Relaxed structures: P4/mmm CoPt(001) on Pnnm RuAs2(101)

5 cells of CoPt(001) on 1 of RuAs2(101), with [2-10] along [010]; the film is strained by +3.7% and +3.6% in the plane and −4.1% along its normal. The learned potential PET-MAD placed the film on the substrate, for up to three pairs of terminations. DFT then relaxed up to 6 Å on each side of the interface, with the rest of the substrate held and the rest of the film rigid, and the same atoms of each slab alone.

The interface (36 As, 20 Co, 20 Pt and 18 Ru atoms), relaxed in r2SCAN+rVV10:
94
Lattice="6.1928 0 0 0 6.1973 0 0 0 50.4" pbc="T T F"
As 0.852 1.484 7.287
As 2.245 4.581 7.278
Ru 3.028 2.346 7.757
Ru 0.07 5.446 7.754
As 3.943 0.094 7.866
As 5.352 3.191 7.867
As 0.831 0.02 9.847
As 2.267 3.124 9.849
Ru 3.109 0.825 10.273
Ru 6.182 3.924 10.275
As 5.352 1.666 10.678
As 3.94 4.767 10.678
As 2.269 1.658 12.425
As 0.827 4.756 12.425
Ru 0 2.468 12.871
Ru 3.096 5.566 12.871
As 5.366 0.179 13.318
As 3.923 3.278 13.318
As 2.269 0.213 15.045
As 0.827 3.312 15.045
Ru 0 1.024 15.491
Ru 3.096 4.122 15.491
As 3.923 1.834 15.938
As 5.366 4.932 15.938
As 0.827 1.868 17.665
As 2.269 4.966 17.665
Ru 3.096 2.678 18.111
Ru 0 5.777 18.111
As 3.923 0.39 18.558
As 5.366 3.488 18.558
As 0.827 0.424 20.285
As 2.269 3.522 20.285
Ru 3.096 1.234 20.731
Ru 0 4.333 20.731
As 5.366 2.044 21.178
As 3.923 5.143 21.178
As 2.269 2.078 22.905
As 0.827 5.177 22.905
Ru 0 2.888 23.351
Ru 3.096 5.987 23.351
As 5.366 0.6 23.798
As 3.923 3.699 23.798
As 2.277 0.621 25.52
As 0.833 3.719 25.518
Ru 0.018 1.435 25.956
Ru 3.102 4.545 25.982
As 3.927 2.249 26.393
As 5.375 5.354 26.375
As 0.886 2.171 28.212
As 2.237 5.22 28.244
Ru 0.051 6.123 28.513
Ru 3.129 3.013 28.563
As 5.381 3.86 28.938
As 4.015 0.793 29.114
Co 1.897 1.473 30.571
Co 0.849 3.972 30.591
Co 3.132 5.212 30.57
Co 5.603 0.291 30.845
Co 4.397 2.666 30.784
Pt 0.122 2.14 32.432
Pt 2.554 3.362 32.424
Pt 5.039 4.58 32.411
Pt 1.346 5.845 32.39
Pt 3.752 0.857 32.51
Co 5.688 0.241 34.187
Co 1.897 1.508 34.226
Co 4.414 2.761 34.2
Co 0.736 3.983 34.203
Co 3.185 5.184 34.206
Pt 3.803 0.876 35.978
Pt 0.088 2.115 35.978
Pt 2.565 3.355 35.978
Pt 5.042 4.594 35.978
Pt 1.326 5.833 35.978
Co 5.661 0.256 37.758
Co 1.946 1.495 37.758
Co 4.423 2.735 37.758
Co 0.707 3.974 37.758
Co 3.184 5.214 37.758
Pt 3.803 0.876 39.538
Pt 0.088 2.115 39.538
Pt 2.565 3.355 39.538
Pt 5.042 4.594 39.538
Pt 1.326 5.833 39.538
Co 5.661 0.256 41.319
Co 1.946 1.495 41.319
Co 4.423 2.735 41.319
Co 0.707 3.974 41.319
Co 3.184 5.214 41.319
Pt 3.803 0.876 43.099
Pt 0.088 2.115 43.099
Pt 2.565 3.355 43.099
Pt 5.042 4.594 43.099
Pt 1.326 5.833 43.099

The strained slab of P4/mmm CoPt(001) alone (20 Co and 20 Pt atoms), relaxed in r2SCAN+rVV10:
40
Lattice="6.1928 0 0 0 6.1973 0 0 0 25.6" pbc="T T F"
Co 5.684 0.241 6.629
Co 1.968 1.48 6.629
Co 4.445 2.72 6.629
Co 0.73 3.959 6.629
Co 3.207 5.199 6.629
Pt 3.826 0.861 8.367
Pt 0.11 2.1 8.367
Pt 2.588 3.339 8.367
Pt 5.065 4.579 8.367
Pt 1.349 5.818 8.367
Co 5.684 0.241 10.131
Co 1.968 1.48 10.131
Co 4.445 2.72 10.131
Co 0.73 3.959 10.131
Co 3.207 5.199 10.131
Pt 3.826 0.861 11.91
Pt 0.11 2.1 11.91
Pt 2.588 3.339 11.91
Pt 5.065 4.579 11.91
Pt 1.349 5.818 11.91
Co 5.684 0.241 13.69
Co 1.968 1.48 13.69
Co 4.445 2.72 13.69
Co 0.73 3.959 13.69
Co 3.207 5.199 13.69
Pt 3.826 0.861 15.47
Pt 0.11 2.1 15.47
Pt 2.588 3.339 15.47
Pt 5.065 4.579 15.47
Pt 1.349 5.818 15.47
Co 5.684 0.241 17.251
Co 1.968 1.48 17.251
Co 4.445 2.72 17.251
Co 0.73 3.959 17.251
Co 3.207 5.199 17.251
Pt 3.826 0.861 19.031
Pt 0.11 2.1 19.031
Pt 2.588 3.339 19.031
Pt 5.065 4.579 19.031
Pt 1.349 5.818 19.031

The interface (36 As, 20 Co, 20 Pt and 18 Ru atoms), relaxed in r2SCAN+rVV10:
94
Lattice="6.1928 0 0 0 6.1973 0 0 0 50.4" pbc="T T F"
As 0.852 1.484 7.137
As 2.245 4.581 7.129
Ru 3.028 2.346 7.607
Ru 0.07 5.446 7.604
As 3.943 0.094 7.716
As 5.352 3.191 7.717
As 0.831 0.02 9.698
As 2.267 3.124 9.699
Ru 3.109 0.825 10.123
Ru 6.182 3.924 10.126
As 5.352 1.666 10.528
As 3.94 4.767 10.529
As 2.269 1.658 12.275
As 0.827 4.756 12.275
Ru 0 2.468 12.722
Ru 3.096 5.566 12.722
As 5.366 0.179 13.168
As 3.923 3.278 13.168
As 2.269 0.213 14.895
As 0.827 3.312 14.895
Ru 0 1.024 15.342
Ru 3.096 4.122 15.342
As 3.923 1.834 15.788
As 5.366 4.932 15.788
As 0.827 1.868 17.515
As 2.269 4.966 17.515
Ru 3.096 2.678 17.962
Ru 0 5.777 17.962
As 3.923 0.39 18.408
As 5.366 3.488 18.408
As 0.827 0.424 20.135
As 2.269 3.522 20.135
Ru 3.096 1.234 20.582
Ru 0 4.333 20.582
As 5.366 2.044 21.028
As 3.923 5.143 21.028
As 2.269 2.078 22.755
As 0.827 5.177 22.755
Ru 0 2.888 23.202
Ru 3.096 5.987 23.202
As 5.366 0.6 23.648
As 3.923 3.699 23.648
As 2.269 0.614 25.375
As 0.838 3.714 25.376
Ru 0.011 1.433 25.814
Ru 3.102 4.536 25.823
As 3.917 2.246 26.249
As 5.383 5.355 26.243
As 0.861 2.19 28.058
As 2.234 5.264 28.072
Ru 3.111 3.042 28.399
Ru 0.011 6.139 28.384
As 3.948 0.774 28.847
As 5.396 3.867 28.782
Pt 1.597 2.208 30.72
Pt 0.354 4.689 30.833
Pt 2.776 5.894 30.785
Pt 5.344 0.978 30.92
Pt 4.045 3.413 30.922
Co 3.361 1.539 32.542
Co 4.675 5.309 32.543
Co 1.031 0.305 32.592
Co 5.988 2.86 32.591
Co 2.155 4.013 32.559
Pt 5.299 0.968 34.319
Pt 4.068 3.435 34.317
Pt 1.608 2.194 34.382
Pt 0.352 4.684 34.36
Pt 2.847 5.896 34.372
Co 0.974 0.338 36.126
Co 3.451 1.578 36.126
Co 5.928 2.817 36.126
Co 2.212 4.056 36.126
Co 4.689 5.296 36.126
Pt 5.309 0.958 37.906
Pt 1.593 2.197 37.906
Pt 4.07 3.437 37.906
Pt 0.355 4.676 37.906
Pt 2.832 5.916 37.906
Co 0.974 0.338 39.686
Co 3.451 1.578 39.686
Co 5.928 2.817 39.686
Co 2.212 4.056 39.686
Co 4.689 5.296 39.686
Pt 5.309 0.958 41.467
Pt 1.593 2.197 41.467
Pt 4.07 3.437 41.467
Pt 0.355 4.676 41.467
Pt 2.832 5.916 41.467
Co 0.974 0.338 43.247
Co 3.451 1.578 43.247
Co 5.928 2.817 43.247
Co 2.212 4.056 43.247
Co 4.689 5.296 43.247

The strained slab of P4/mmm CoPt(001) alone (20 Co and 20 Pt atoms), relaxed in r2SCAN+rVV10:
40
Lattice="6.1928 0 0 0 6.1973 0 0 0 25.6" pbc="T T F"
Pt 5.315 0.963 6.641
Pt 1.6 2.2 6.635
Pt 4.075 3.443 6.635
Pt 0.359 4.679 6.641
Pt 2.837 5.92 6.641
Co 0.982 0.343 8.3
Co 3.456 1.591 8.303
Co 5.934 2.821 8.302
Co 2.219 4.051 8.303
Co 4.692 5.299 8.3
Pt 5.313 0.959 10.164
Pt 1.596 2.201 10.169
Pt 4.079 3.441 10.169
Pt 0.362 4.683 10.164
Pt 2.837 5.92 10.166
Co 0.979 0.342 11.91
Co 3.457 1.582 11.91
Co 5.934 2.821 11.91
Co 2.218 4.06 11.91
Co 4.695 5.3 11.91
Pt 5.314 0.962 13.69
Pt 1.599 2.201 13.69
Pt 4.076 3.441 13.69
Pt 0.36 4.68 13.69
Pt 2.837 5.92 13.69
Co 0.979 0.342 15.47
Co 3.457 1.582 15.47
Co 5.934 2.821 15.47
Co 2.218 4.06 15.47
Co 4.695 5.3 15.47
Pt 5.314 0.962 17.251
Pt 1.599 2.201 17.251
Pt 4.076 3.441 17.251
Pt 0.36 4.68 17.251
Pt 2.837 5.92 17.251
Co 0.979 0.342 19.031
Co 3.457 1.582 19.031
Co 5.934 2.821 19.031
Co 2.218 4.06 19.031
Co 4.695 5.3 19.031
